Relaxed structures: AlAs0.625P0.375/Zn0.4375Cd0.5625S on Ge(110)

Each layer is strained to the substrate's lattice, and an alloy is one quasirandom cell.

A superlattice of the two layers (Al32As20Cd18P12S32Zn14), relaxed in r2SCAN:
128
Lattice="7.9903 0 0 0 11.3 0 0 0 31.6652" pbc="T T T"
Al 4.017 0.025 1.001
Al 7.966 0.017 1.033
Al 0.022 5.787 1.029
As 2.002 9.937 0.99
As 2.007 4.403 1.087
As 5.984 4.458 1.109
Al 3.974 5.824 1.113
P 5.985 10.036 1.127
As 4.005 1.53 2.945
As 7.98 1.531 2.969
Al 2.001 2.94 3.022
P 4.008 7.246 3.024
As 7.979 7.246 2.985
Al 2.041 8.606 3.043
Al 5.951 8.648 3.039
Al 5.989 2.991 3.056
Al 7.989 0.046 4.935
Al 4 0.068 4.925
Al 7.942 5.756 4.936
As 2.015 4.407 4.976
P 5.976 4.4 4.973
Al 4.044 5.829 4.956
P 2.013 10.019 4.953
P 5.981 10.018 4.983
As 4.011 1.535 6.888
As 7.979 1.534 6.888
Al 2.005 2.946 6.935
Al 5.989 2.989 6.884
P 4.012 7.237 6.89
As 7.979 7.236 6.886
Al 2.044 8.603 6.867
Al 5.952 8.643 6.928
Al 4.045 0.103 8.872
Al 7.944 0.088 8.866
As 2.019 4.408 8.9
As 5.979 4.411 8.885
Al 0.003 5.808 8.87
Al 4 5.878 8.853
As 2.011 10.009 8.884
P 5.983 10.01 8.889
As 7.979 1.546 10.834
P 4.013 7.23 10.813
Al 5.953 8.639 10.848
As 4.015 1.535 10.854
Al 2.01 2.95 10.871
Al 5.988 2.996 10.895
As 7.981 7.231 10.853
Al 2.047 8.597 10.899
Al 4.044 5.837 12.749
Al 0.003 0.053 12.773
Al 4.002 0.076 12.818
P 5.979 4.399 12.823
Al 7.949 5.76 12.805
P 2.01 10.026 12.815
P 5.991 10.022 12.801
As 2.019 4.399 12.857
P 4.007 7.301 14.602
Al 6.012 2.92 14.699
Al 2.024 8.585 14.703
Al 5.98 8.601 14.712
As 4.01 1.503 14.802
As 7.981 1.465 14.752
Al 1.984 2.872 14.784
As 0.004 7.197 14.769
Cd 3.959 5.685 16.508
S 6.094 4.233 16.586
Zn 0.025 5.655 16.628
Zn 0.019 11.224 16.618
S 1.896 4.133 16.728
S 2.006 9.822 16.684
S 5.984 9.861 16.676
Zn 3.973 11.24 16.651
S 0 7.045 18.535
Zn 6.012 8.357 18.527
S 0.111 1.231 18.564
S 3.863 1.257 18.588
Zn 1.972 2.642 18.574
Cd 5.992 2.63 18.565
S 3.992 7.138 18.591
Zn 1.977 8.354 18.584
S 1.989 3.964 20.501
S 5.998 9.613 20.485
S 5.987 4.097 20.623
Cd 0.038 5.591 20.618
Cd 3.944 5.583 20.582
Cd 0.037 11.086 20.624
Cd 3.939 11.062 20.632
S 1.971 9.482 20.651
Cd 6.007 2.645 22.689
Cd 1.98 2.651 22.676
S 3.878 7.013 22.664
Zn 1.977 8.343 22.714
Cd 6.019 8.364 22.697
S 3.993 1.113 22.773
S 7.988 1.084 22.778
S 0.122 6.923 22.778
S 6.111 4.246 24.641
S 1.998 9.725 24.647
S 1.874 4.113 24.747
Zn 0.035 5.577 24.688
Cd 3.953 5.551 24.714
Zn 0.037 11.067 24.699
Zn 3.958 11.08 24.686
S 5.992 9.848 24.768
S 0.123 1.205 26.545
S 3.865 1.245 26.513
S 0.003 7.053 26.511
Zn 1.971 2.637 26.557
Cd 6.006 2.616 26.576
Zn 1.98 8.356 26.578
Zn 6.015 8.362 26.581
S 3.997 7.142 26.666
S 2 3.965 28.475
S 6.004 9.605 28.538
S 5.99 4.093 28.62
Cd 0.04 5.569 28.578
S 1.985 9.474 28.644
Cd 0.045 11.079 28.634
Cd 3.947 11.058 28.573
Cd 3.953 5.574 28.664
S 4.008 1.185 30.694
S 7.979 1.203 30.741
Cd 2.009 2.802 30.743
S 0.101 6.977 30.731
Cd 5.983 2.816 30.808
S 3.896 6.996 30.801
Zn 1.993 8.419 30.765
Cd 6.001 8.492 30.825
